Relaxed structures: Pm-3m BaSnO3(100) on I-42d AgGaS2(101)

4 cells of BaSnO3(100) on 2 of AgGaS2(101), with [011] along [010]; the film is strained by +1.2% and −1.7% in the plane and +0.4% along its normal. The learned potential PET-MAD placed the film on the substrate, for up to three pairs of terminations. DFT then relaxed up to 6 Å on each side of the interface, with the rest of the substrate held and the rest of the film rigid, and the same atoms of each slab alone.

The interface (20 Ag, 20 Ba, 20 Ga, 60 O, 40 S and 20 Sn atoms), relaxed in r2SCAN+rVV10:
180
Lattice="5.7346 0 0 0 11.8003 0 0 0 57.6" pbc="T T F"
S 0.87 5.686 6.574
S 3.737 11.586 6.574
Ag 2.686 4.28 7.034
Ag 5.554 10.181 7.034
Ag 5.454 1.109 7.818
Ag 2.586 7.009 7.818
S 4.417 3.369 8.348
S 1.55 9.27 8.348
Ga 0.081 5.209 8.611
Ga 2.948 11.109 8.611
S 1.679 1.091 9.338
S 4.546 6.991 9.338
Ga 2.863 2.936 9.991
Ga 5.731 8.836 9.991
S 1.426 4.65 10.408
S 4.293 10.55 10.408
Ag 0.019 0.664 11.213
Ag 2.886 6.564 11.213
S 4.084 2.476 11.855
S 1.216 8.376 11.855
Ag 0 4.3 12.482
Ag 2.867 10.2 12.482
S 1.434 0.329 13.298
S 4.301 6.229 13.298
Ga 2.867 2.046 13.735
Ga 0 7.947 13.735
S 1.651 3.87 14.361
S 4.518 9.77 14.361
Ga 2.867 5.693 14.988
Ga 0 11.593 14.988
S 4.301 1.511 15.424
S 1.434 7.411 15.424
Ag 0 3.44 16.241
Ag 2.867 9.34 16.241
S 4.084 5.263 16.867
S 1.216 11.163 16.867
Ag 2.867 1.186 17.494
Ag 0 7.087 17.494
S 1.434 3.115 18.31
S 4.301 9.015 18.31
Ga 2.867 4.833 18.747
Ga 0 10.733 18.747
S 4.518 0.756 19.373
S 1.651 6.657 19.373
Ga 0 2.58 20
Ga 2.867 8.48 20
S 4.301 4.298 20.436
S 1.434 10.198 20.436
Ag 2.867 0.326 21.253
Ag 0 6.227 21.253
S 1.216 2.15 21.879
S 4.084 8.05 21.879
Ag 2.867 3.973 22.506
Ag 0 9.873 22.506
S 4.301 0.002 23.322
S 1.434 5.902 23.322
Ga 0 1.72 23.759
Ga 2.867 7.62 23.759
S 4.518 3.543 24.385
S 1.651 9.443 24.385
Ga 0 5.367 25.012
Ga 2.867 11.267 25.012
S 4.382 7.155 25.401
S 1.385 1.13 25.503
Ag 2.858 3.057 26.262
Ag 0.064 9.114 26.397
S 1.25 4.94 26.817
S 4.041 10.878 26.938
Ag 3.08 6.601 27.447
Ag 0.192 0.716 27.752
S 4.345 2.66 28.282
S 1.62 8.498 28.332
Ga 5.701 4.466 28.617
Ga 2.892 10.306 28.849
S 4.462 6.147 29.482
S 1.808 0.385 29.766
Ga 2.934 2.442 30.045
Ga 0.142 7.826 29.96
S 4.809 9.886 30.019
S 1.407 4.09 30.262
O 0.693 7.755 31.729
O 3.6 2.23 31.762
Sn 1.777 0.448 32.426
Sn 4.978 3.599 32.447
Sn 4.632 9.532 32.445
Sn 2.052 6.396 32.454
O 3.436 7.916 32.506
O 0.589 2.039 32.592
O 3.447 4.98 32.633
O 0.455 10.785 32.733
O 3.303 11.01 32.694
O 0.54 5.063 32.869
Ba 4.795 0.592 34.525
O 2.002 0.72 34.488
O 4.725 3.338 34.478
Ba 1.977 3.497 34.52
Ba 4.801 6.5 34.52
O 1.913 6.678 34.491
O 4.828 9.265 34.48
Ba 1.922 9.414 34.535
O 0.521 4.984 36.505
O 3.388 5.018 36.513
O 0.49 10.914 36.507
O 3.358 10.883 36.518
Sn 1.94 0.586 36.555
O 3.379 2.047 36.631
O 0.509 2.054 36.6
Sn 4.81 3.517 36.553
Sn 1.937 6.486 36.556
O 0.502 7.955 36.615
O 3.366 7.957 36.625
Sn 4.801 9.416 36.562
O 1.938 0.576 38.62
Ba 4.806 0.576 38.62
Ba 1.938 3.526 38.62
O 4.806 3.526 38.62
O 1.938 6.477 38.62
Ba 4.806 6.477 38.62
Ba 1.938 9.427 38.62
O 4.806 9.427 38.62
Sn 1.938 0.576 40.689
O 0.504 2.051 40.689
O 3.372 2.051 40.689
Sn 4.806 3.526 40.689
O 0.504 5.002 40.689
O 3.372 5.002 40.689
Sn 1.938 6.477 40.689
O 0.504 7.952 40.689
O 3.372 7.952 40.689
Sn 4.806 9.427 40.689
O 0.504 10.902 40.689
O 3.372 10.902 40.689
O 1.938 0.576 42.758
Ba 4.806 0.576 42.758
Ba 1.938 3.526 42.758
O 4.806 3.526 42.758
O 1.938 6.477 42.758
Ba 4.806 6.477 42.758
Ba 1.938 9.427 42.758
O 4.806 9.427 42.758
Sn 1.938 0.576 44.827
O 0.504 2.051 44.827
O 3.372 2.051 44.827
Sn 4.806 3.526 44.827
O 0.504 5.002 44.827
O 3.372 5.002 44.827
Sn 1.938 6.477 44.827
O 0.504 7.952 44.827
O 3.372 7.952 44.827
Sn 4.806 9.427 44.827
O 0.504 10.902 44.827
O 3.372 10.902 44.827
O 1.938 0.576 46.892
Ba 4.804 0.575 46.864
Ba 1.937 3.525 46.864
O 4.805 3.526 46.892
O 1.938 6.476 46.892
Ba 4.804 6.475 46.864
Ba 1.937 9.425 46.864
O 4.805 9.426 46.892
O 0.504 2.049 48.944
O 3.373 2.049 48.944
O 0.506 5 48.944
O 3.372 4.999 48.944
O 0.504 7.949 48.944
O 3.373 7.949 48.944
O 0.506 10.9 48.944
O 3.372 10.899 48.944
Sn 1.939 0.575 48.967
Sn 4.807 3.525 48.967
Sn 1.939 6.475 48.967
Sn 4.807 9.425 48.967
Ba 4.808 0.577 50.888
Ba 1.94 3.527 50.888
Ba 4.808 6.477 50.888
Ba 1.94 9.427 50.888
O 1.939 0.572 51.009
O 4.806 3.522 51.009
O 1.939 6.472 51.009
O 4.806 9.422 51.009

The strained slab of Pm-3m BaSnO3(100) alone (20 Ba, 60 O and 20 Sn atoms), relaxed in r2SCAN+rVV10:
100
Lattice="5.7346 0 0 0 11.8003 0 0 0 32" pbc="T T F"
Sn 1.929 0.593 6.747
O 0.495 2.068 6.73
O 3.362 2.068 6.729
Sn 4.796 3.543 6.747
O 0.495 5.018 6.729
O 3.362 5.018 6.73
Sn 1.929 6.493 6.747
O 0.495 7.968 6.73
O 3.362 7.968 6.729
Sn 4.796 9.443 6.747
O 0.495 10.918 6.729
O 3.362 10.918 6.73
Ba 4.796 0.594 8.726
Ba 1.929 3.544 8.726
Ba 4.796 6.494 8.726
Ba 1.929 9.444 8.726
O 1.929 0.593 8.769
O 4.796 3.543 8.769
O 1.929 6.493 8.769
O 4.796 9.443 8.769
Sn 1.928 0.594 10.836
O 0.494 2.069 10.828
O 3.362 2.069 10.828
Sn 4.796 3.544 10.836
O 0.495 5.019 10.828
O 3.362 5.019 10.828
Sn 1.928 6.494 10.836
O 0.494 7.969 10.828
O 3.362 7.969 10.828
Sn 4.796 9.444 10.836
O 0.495 10.919 10.828
O 3.362 10.919 10.828
O 1.928 0.595 12.893
Ba 4.795 0.595 12.893
Ba 1.928 3.545 12.893
O 4.795 3.545 12.893
O 1.928 6.495 12.893
Ba 4.795 6.495 12.893
Ba 1.928 9.445 12.893
O 4.795 9.445 12.893
Sn 1.928 0.595 14.962
O 0.494 2.07 14.962
O 3.361 2.07 14.962
Sn 4.795 3.545 14.962
O 0.494 5.02 14.962
O 3.361 5.02 14.962
Sn 1.928 6.495 14.962
O 0.494 7.97 14.962
O 3.361 7.97 14.962
Sn 4.795 9.445 14.962
O 0.494 10.92 14.962
O 3.361 10.92 14.962
O 1.928 0.595 17.031
Ba 4.795 0.595 17.031
Ba 1.928 3.545 17.031
O 4.795 3.545 17.031
O 1.928 6.495 17.031
Ba 4.795 6.495 17.031
Ba 1.928 9.445 17.031
O 4.795 9.445 17.031
Sn 1.928 0.595 19.1
O 0.494 2.07 19.1
O 3.361 2.07 19.1
Sn 4.795 3.545 19.1
O 0.494 5.02 19.1
O 3.361 5.02 19.1
Sn 1.928 6.495 19.1
O 0.494 7.97 19.1
O 3.361 7.97 19.1
Sn 4.795 9.445 19.1
O 0.494 10.92 19.1
O 3.361 10.92 19.1
Ba 4.794 0.593 21.137
Ba 1.927 3.543 21.137
Ba 4.794 6.493 21.137
Ba 1.927 9.444 21.137
O 1.928 0.594 21.165
O 4.795 3.544 21.165
O 1.928 6.494 21.165
O 4.795 9.444 21.165
Sn 1.929 0.593 23.24
O 0.494 2.067 23.217
O 3.363 2.068 23.217
Sn 4.796 3.543 23.24
O 0.495 5.018 23.217
O 3.361 5.017 23.217
Sn 1.929 6.493 23.24
O 0.494 7.967 23.217
O 3.363 7.968 23.217
Sn 4.796 9.443 23.24
O 0.495 10.918 23.217
O 3.361 10.917 23.217
Ba 4.797 0.595 25.161
Ba 1.93 3.545 25.161
Ba 4.797 6.495 25.161
Ba 1.93 9.445 25.161
O 1.929 0.59 25.282
O 4.796 3.54 25.282
O 1.929 6.49 25.282
O 4.796 9.441 25.282

The interface (20 Ag, 20 Ba, 20 Ga, 60 O, 40 S and 20 Sn atoms), relaxed in r2SCAN+rVV10:
180
Lattice="5.7346 0 0 0 11.8003 0 0 0 60.48" pbc="T T F"
S 0.87 5.686 7.843
S 3.737 11.586 7.843
Ag 2.686 4.28 8.304
Ag 5.554 10.181 8.304
Ag 5.454 1.109 9.088
Ag 2.586 7.009 9.088
S 4.417 3.369 9.617
S 1.55 9.27 9.617
Ga 0.081 5.209 9.881
Ga 2.948 11.109 9.881
S 1.679 1.091 10.608
S 4.546 6.991 10.608
Ga 2.863 2.936 11.261
Ga 5.731 8.836 11.261
S 1.426 4.65 11.678
S 4.293 10.55 11.678
Ag 0.019 0.664 12.482
Ag 2.886 6.564 12.482
S 4.084 2.476 13.125
S 1.216 8.376 13.125
Ag 0 4.3 13.752
Ag 2.867 10.2 13.752
S 1.434 0.329 14.568
S 4.301 6.229 14.568
Ga 2.867 2.046 15.005
Ga 0 7.947 15.005
S 1.651 3.87 15.631
S 4.518 9.77 15.631
Ga 2.867 5.693 16.258
Ga 0 11.593 16.258
S 4.301 1.511 16.694
S 1.434 7.411 16.694
Ag 0 3.44 17.511
Ag 2.867 9.34 17.511
S 4.084 5.263 18.137
S 1.216 11.163 18.137
Ag 2.867 1.186 18.763
Ag 0 7.087 18.763
S 1.434 3.115 19.58
S 4.301 9.015 19.58
Ga 2.867 4.833 20.016
Ga 0 10.733 20.016
S 4.518 0.756 20.643
S 1.651 6.657 20.643
Ga 0 2.58 21.269
Ga 2.867 8.48 21.269
S 4.301 4.298 21.706
S 1.434 10.198 21.706
Ag 2.867 0.326 22.522
Ag 0 6.227 22.522
S 1.216 2.15 23.149
S 4.084 8.05 23.149
Ag 2.867 3.973 23.775
Ag 0 9.873 23.775
S 4.301 0.002 24.592
S 1.434 5.902 24.592
Ga 0 1.72 25.028
Ga 2.867 7.62 25.028
S 4.518 3.543 25.655
S 1.651 9.443 25.655
Ga 0 5.367 26.281
Ga 2.867 11.267 26.281
S 1.461 1.203 26.717
S 4.319 7.093 26.728
Ag 2.916 3.117 27.625
Ag 0.148 8.95 27.697
S 1.268 4.998 28.113
S 4.036 10.71 28.136
Ag 0.141 0.457 28.765
Ag 3.09 6.727 28.925
S 4.593 2.624 29.464
S 1.48 8.516 29.795
Ga 0.045 4.577 29.999
Ga 2.876 10.293 30.063
Ga 2.587 2.298 30.335
S 1.665 0.333 30.775
S 4.547 6.195 30.924
S 1.727 4.003 31.406
Ga 0.004 8.104 31.566
S 4.384 9.918 31.64
O 0.407 7.932 33.327
Ba 2.963 8.168 34.008
Ba 0.122 11.43 34.039
O 0.052 2.338 34.135
Ba 0.089 5.211 34.054
O 2.977 5.33 34.112
O 2.888 11.459 34.098
Ba 2.934 2.392 34.164
O 4.439 9.723 35.896
O 4.419 6.869 36.03
O 1.526 9.695 35.953
Sn 0.081 2.381 36.148
Sn 2.958 5.338 36.097
O 1.493 6.839 36.076
Sn 2.958 11.238 36.067
O 4.396 0.895 36.243
O 1.522 3.861 36.174
O 4.392 3.87 36.197
Sn 0.102 8.291 36.181
O 1.517 0.911 36.259
O 0.086 2.414 38.217
Ba 2.954 2.387 38.187
Ba 0.091 5.305 38.187
O 2.962 5.412 38.167
O 0.079 8.331 38.198
Ba 2.958 8.288 38.2
O 2.964 11.105 38.151
Ba 0.091 11.27 38.19
O 1.523 0.914 40.248
O 4.391 0.914 40.248
Sn 0.09 2.389 40.248
O 1.523 3.864 40.248
O 4.391 3.864 40.248
Sn 2.957 5.339 40.248
O 1.523 6.814 40.248
O 4.391 6.814 40.248
Sn 0.09 8.289 40.248
O 1.523 9.764 40.248
O 4.391 9.764 40.248
Sn 2.957 11.239 40.248
O 0.09 2.389 42.317
Ba 2.957 2.389 42.317
Ba 0.09 5.339 42.317
O 2.957 5.339 42.317
O 0.09 8.289 42.317
Ba 2.957 8.289 42.317
Ba 0.09 11.239 42.317
O 2.957 11.239 42.317
O 1.523 0.914 44.386
O 4.391 0.914 44.386
Sn 0.09 2.389 44.386
O 1.523 3.864 44.386
O 4.391 3.864 44.386
Sn 2.957 5.339 44.386
O 1.523 6.814 44.386
O 4.391 6.814 44.386
Sn 0.09 8.289 44.386
O 1.523 9.764 44.386
O 4.391 9.764 44.386
Sn 2.957 11.239 44.386
O 0.09 2.389 46.455
Ba 2.957 2.389 46.455
Ba 0.09 5.339 46.455
O 2.957 5.339 46.455
O 0.09 8.289 46.455
Ba 2.957 8.289 46.455
Ba 0.09 11.239 46.455
O 2.957 11.239 46.455
O 1.524 0.911 48.517
O 4.393 0.912 48.517
Sn 0.092 2.387 48.512
O 1.525 3.862 48.517
O 4.391 3.861 48.517
Sn 2.959 5.337 48.512
O 1.524 6.811 48.517
O 4.393 6.812 48.517
Sn 0.092 8.287 48.512
O 1.525 9.762 48.517
O 4.391 9.761 48.517
Sn 2.959 11.237 48.512
O 0.091 2.386 50.577
Ba 2.958 2.386 50.629
Ba 0.091 5.336 50.629
O 2.959 5.336 50.577
O 0.091 8.286 50.577
Ba 2.958 8.286 50.629
Ba 0.091 11.236 50.629
O 2.959 11.236 50.577
O 1.523 0.909 52.625
O 4.393 0.909 52.627
Sn 0.091 2.385 52.605
O 1.526 3.859 52.627
O 4.391 3.859 52.625
Sn 2.959 5.335 52.605
O 1.523 6.809 52.625
O 4.393 6.809 52.627
Sn 0.091 8.285 52.605
O 1.526 9.759 52.627
O 4.391 9.759 52.625
Sn 2.959 11.236 52.605

The strained slab of Pm-3m BaSnO3(100) alone (20 Ba, 60 O and 20 Sn atoms), relaxed in r2SCAN+rVV10:
100
Lattice="5.7346 0 0 0 11.8003 0 0 0 32" pbc="T T F"
O 0.08 2.382 6.72
O 2.948 5.332 6.72
O 0.08 8.282 6.72
O 2.948 11.232 6.72
Ba 2.948 2.384 6.847
Ba 0.08 5.334 6.847
Ba 2.948 8.284 6.847
Ba 0.08 11.234 6.847
O 1.514 0.908 8.787
O 4.381 0.908 8.787
Sn 0.08 2.383 8.759
O 1.514 3.858 8.787
O 4.381 3.858 8.787
Sn 2.948 5.333 8.759
O 1.514 6.808 8.787
O 4.381 6.808 8.787
Sn 0.08 8.283 8.759
O 1.514 9.758 8.787
O 4.381 9.758 8.787
Sn 2.948 11.233 8.759
O 0.08 2.383 10.84
O 2.947 5.333 10.84
O 0.08 8.283 10.84
O 2.947 11.233 10.84
Ba 2.947 2.384 10.859
Ba 0.08 5.334 10.859
Ba 2.947 8.284 10.859
Ba 0.08 11.234 10.859
O 1.514 0.909 12.901
O 4.381 0.909 12.901
Sn 0.08 2.384 12.901
O 1.514 3.859 12.901
O 4.381 3.859 12.901
Sn 2.947 5.334 12.901
O 1.514 6.809 12.901
O 4.381 6.809 12.901
Sn 0.08 8.284 12.901
O 1.514 9.759 12.901
O 4.381 9.759 12.901
Sn 2.947 11.234 12.901
O 0.08 2.384 14.97
Ba 2.947 2.384 14.97
Ba 0.08 5.334 14.97
O 2.947 5.334 14.97
O 0.08 8.284 14.97
Ba 2.947 8.284 14.97
Ba 0.08 11.234 14.97
O 2.947 11.234 14.97
O 1.514 0.909 17.04
O 4.381 0.909 17.04
Sn 0.08 2.384 17.04
O 1.514 3.859 17.04
O 4.381 3.859 17.04
Sn 2.947 5.334 17.04
O 1.514 6.809 17.04
O 4.381 6.809 17.04
Sn 0.08 8.284 17.04
O 1.514 9.759 17.04
O 4.381 9.759 17.04
Sn 2.947 11.234 17.04
O 0.08 2.384 19.108
Ba 2.947 2.384 19.108
Ba 0.08 5.334 19.108
O 2.947 5.334 19.108
O 0.08 8.284 19.108
Ba 2.947 8.284 19.108
Ba 0.08 11.234 19.108
O 2.947 11.234 19.108
O 1.514 0.906 21.171
O 4.383 0.907 21.171
Sn 0.082 2.382 21.165
O 1.516 3.857 21.171
O 4.382 3.856 21.171
Sn 2.95 5.332 21.165
O 1.514 6.807 21.171
O 4.383 6.807 21.171
Sn 0.082 8.282 21.165
O 1.516 9.757 21.171
O 4.382 9.757 21.171
Sn 2.95 11.232 21.165
O 0.082 2.381 23.23
O 2.949 5.331 23.23
O 0.082 8.281 23.23
O 2.949 11.232 23.23
Ba 2.948 2.381 23.283
Ba 0.081 5.331 23.283
Ba 2.948 8.281 23.283
Ba 0.081 11.231 23.283
O 1.514 0.904 25.279
O 4.383 0.904 25.281
Sn 0.082 2.38 25.259
O 1.516 3.854 25.281
O 4.381 3.854 25.279
Sn 2.949 5.33 25.259
O 1.514 6.804 25.279
O 4.383 6.804 25.281
Sn 0.082 8.281 25.259
O 1.516 9.754 25.281
O 4.381 9.754 25.279
Sn 2.949 11.231 25.259

The interface (20 Ag, 20 Ba, 20 Ga, 60 O, 40 S and 20 Sn atoms), relaxed in r2SCAN+rVV10:
180
Lattice="5.7346 0 0 0 11.8003 0 0 0 57.6" pbc="T T F"
S 4.384 3.413 6.541
S 1.516 9.313 6.541
S 1.589 1.16 7.337
S 4.456 7.06 7.337
Ga 5.394 5.062 7.552
Ga 2.527 10.963 7.552
Ga 2.873 2.864 8.107
Ga 0.005 8.764 8.107
S 1.555 4.713 8.667
S 4.422 10.613 8.667
Ag 0.126 0.816 9.376
Ag 2.994 6.716 9.376
S 4.058 2.475 10.046
S 1.191 8.375 10.046
Ag 5.728 4.291 10.639
Ag 2.861 10.191 10.639
S 1.434 0.329 11.494
S 4.301 6.229 11.494
Ga 2.867 2.046 11.931
Ga 0 7.947 11.931
S 1.651 3.87 12.557
S 4.518 9.77 12.557
Ga 2.867 5.693 13.184
Ga 0 11.593 13.184
S 4.301 1.511 13.62
S 1.434 7.411 13.62
Ag 0 3.44 14.436
Ag 2.867 9.34 14.436
S 4.084 5.263 15.063
S 1.216 11.163 15.063
Ag 2.867 1.186 15.689
Ag 0 7.087 15.689
S 1.434 3.115 16.506
S 4.301 9.015 16.506
Ga 2.867 4.833 16.942
Ga 0 10.733 16.942
S 4.518 0.756 17.569
S 1.651 6.657 17.569
Ga 0 2.58 18.195
Ga 2.867 8.48 18.195
S 4.301 4.298 18.632
S 1.434 10.198 18.632
Ag 2.867 0.326 19.448
Ag 0 6.227 19.448
S 1.216 2.15 20.075
S 4.084 8.05 20.075
Ag 2.867 3.973 20.701
Ag 0 9.873 20.701
S 4.301 0.002 21.518
S 1.434 5.902 21.518
Ga 0 1.72 21.954
Ga 2.867 7.62 21.954
S 4.518 3.543 22.581
S 1.651 9.443 22.581
Ga 0 5.367 23.207
Ga 2.867 11.267 23.207
S 1.434 1.184 23.644
S 4.301 7.085 23.644
Ag 2.867 3.113 24.46
Ag 0 9.014 24.46
S 1.216 4.937 25.087
S 4.084 10.837 25.087
Ag 0.037 0.816 25.705
Ag 3.056 6.614 25.802
S 1.531 8.558 26.439
S 4.318 2.741 26.513
Ga 2.863 10.332 26.945
Ga 0.038 4.453 26.982
S 1.572 0.304 27.622
S 4.573 6.227 27.791
Ga 2.834 2.155 28.149
Ga 0.204 8.038 28.23
S 4.632 9.955 28.412
S 1.529 3.981 28.642
Ag 0.172 0.115 29.784
S 1.741 7.668 29.845
Ag 3.465 5.629 29.959
S 3.629 1.53 30.125
Ag 5.527 3.035 30.078
Ag 3.552 9.408 30.412
O 0.629 0.106 32.102
O 3.328 5.939 32.206
Sn 2.075 1.588 32.424
O 0.559 3.039 32.389
Sn 1.83 7.46 32.399
Sn 4.819 4.521 32.526
O 3.338 8.947 32.494
Sn 4.896 10.486 32.522
O 0.449 5.986 32.576
O 3.453 0.086 32.732
O 0.478 8.978 32.658
O 3.417 3.089 32.779
O 1.847 1.52 34.489
Ba 4.851 1.597 34.538
Ba 1.944 4.54 34.499
O 4.834 4.602 34.548
O 2.017 7.407 34.468
Ba 4.806 7.49 34.486
Ba 1.997 10.421 34.506
O 4.925 10.501 34.544
O 3.394 8.97 36.542
O 0.546 0.104 36.64
O 3.411 0.117 36.578
Sn 1.965 1.579 36.569
O 3.406 3.046 36.55
O 0.542 3.073 36.581
Sn 4.83 4.542 36.591
O 0.521 6.024 36.601
O 3.386 6.003 36.606
Sn 1.963 7.477 36.565
O 0.528 8.942 36.566
Sn 4.846 10.439 36.589
O 1.968 1.585 38.639
Ba 4.835 1.585 38.639
Ba 1.968 4.535 38.639
O 4.835 4.535 38.639
O 1.968 7.485 38.639
Ba 4.835 7.485 38.639
Ba 1.968 10.435 38.639
O 4.835 10.435 38.639
O 0.534 0.11 40.709
O 3.401 0.11 40.709
Sn 1.968 1.585 40.709
O 0.534 3.06 40.709
O 3.401 3.06 40.709
Sn 4.835 4.535 40.709
O 0.534 6.01 40.709
O 3.401 6.01 40.709
Sn 1.968 7.485 40.709
O 0.534 8.96 40.709
O 3.401 8.96 40.709
Sn 4.835 10.435 40.709
O 1.968 1.585 42.778
Ba 4.835 1.585 42.778
Ba 1.968 4.535 42.778
O 4.835 4.535 42.778
O 1.968 7.485 42.778
Ba 4.835 7.485 42.778
Ba 1.968 10.435 42.778
O 4.835 10.435 42.778
O 0.534 0.11 44.847
O 3.401 0.11 44.847
Sn 1.968 1.585 44.847
O 0.534 3.06 44.847
O 3.401 3.06 44.847
Sn 4.835 4.535 44.847
O 0.534 6.01 44.847
O 3.401 6.01 44.847
Sn 1.968 7.485 44.847
O 0.534 8.96 44.847
O 3.401 8.96 44.847
Sn 4.835 10.435 44.847
O 1.968 1.584 46.912
Ba 4.834 1.583 46.884
Ba 1.967 4.533 46.884
O 4.835 4.534 46.912
O 1.968 7.484 46.912
Ba 4.834 7.483 46.884
Ba 1.967 10.433 46.884
O 4.835 10.434 46.912
O 0.535 0.108 48.964
O 3.401 0.107 48.963
Sn 1.969 1.583 48.987
O 0.534 3.057 48.963
O 3.402 3.058 48.964
Sn 4.836 4.533 48.987
O 0.535 6.008 48.964
O 3.401 6.007 48.963
Sn 1.969 7.483 48.987
O 0.534 8.957 48.963
O 3.402 8.958 48.964
Sn 4.836 10.433 48.987
Ba 4.837 1.585 50.908
Ba 1.97 4.535 50.908
Ba 4.837 7.485 50.908
Ba 1.97 10.435 50.908
O 1.969 1.58 51.029
O 4.836 4.53 51.029
O 1.969 7.48 51.029
O 4.836 10.43 51.029
